Relaxed crystal structures

Pd3Te2 (I4132), relaxed in r2SCAN:
{"group": "I4_132", "cell": {"a": 9.54}, "sites": [["Pd", "24f", 0.3575, 0, 0.25], ["Te", "16e", 0.2695, 0.2695, 0.2695]]}

Pd2Te3 (R-3), relaxed in r2SCAN:
{"group": "R-3", "cell": {"a": 7.103, "c": 16.863}, "sites": [["Pd", "3a", 0, 0, 0], ["Pd", "3b", 0, 0, 0.5], ["Pd", "6c", 0, 0, 0.3301], ["Te", "18f", 0.3352, 0.0043, 0.2516]]}

Pd3Te4 (C2/m), relaxed in r2SCAN:
{"group": "I2/m", "cell": {"a": 7.005, "b": 4.177, "c": 11.306, "beta": 90.44}, "sites": [["Pd", "2a", 0, 0, 0], ["Pd", "4i", -0.0155, 0, 0.259], ["Te", "4i", 0.342, 0, 0.8822], ["Te", "4i", 0.341, 0, 0.3651]]}

Pd5Te6 (P-31m), relaxed in r2SCAN:
{"group": "P-31m", "cell": {"a": 7.173, "c": 11.326}, "sites": [["Pd", "1a", 0, 0, 0], ["Pd", "2e", 0, 0, 0.2483], ["Pd", "4h", "1/3", "2/3", 0.2393], ["Pd", "1b", 0, 0, 0.5], ["Pd", "2d", "1/3", "2/3", 0.5], ["Te", "6k", 0.338, 0, 0.1221], ["Te", "6k", 0.6638, 0, 0.37]]}

Pd9Te8 (Fm-3m), relaxed in r2SCAN:
{"group": "Fm-3m", "cell": {"a": 11.836}, "sites": [["Pd", "4b", 0.5, 0.5, 0.5], ["Pd", "32f", 0.1226, 0.1226, 0.1226], ["Te", "8c", 0.25, 0.25, 0.25], ["Te", "24e", 0.2645, 0, 0]]}

Pd3Te2 (Cmcm), relaxed in PBEsol:
{"group": "Cmcm", "cell": {"a": 3.868, "b": 12.509, "c": 7.924}, "sites": [["Pd", "4c", 0, 0.4684, 0.25], ["Pd", "8f", 0, 0.6648, 0.0658], ["Te", "4a", 0, 0, 0], ["Te", "4c", 0, 0.2584, 0.25]]}

Pd3Te2 (P21/m), relaxed in r2SCAN:
{"group": "P2_1/m", "cell": {"a": 8.131, "b": 4.056, "c": 6.523, "beta": 87.96}, "sites": [["Pd", "2e", 0.3811, 0.25, 0.0173], ["Pd", "2e", 0.8631, 0.25, -0.0212], ["Pd", "2e", 0.1446, 0.25, 0.6985], ["Te", "2e", 0.1045, 0.25, 0.2872], ["Te", "2e", 0.6245, 0.25, 0.2755]]}
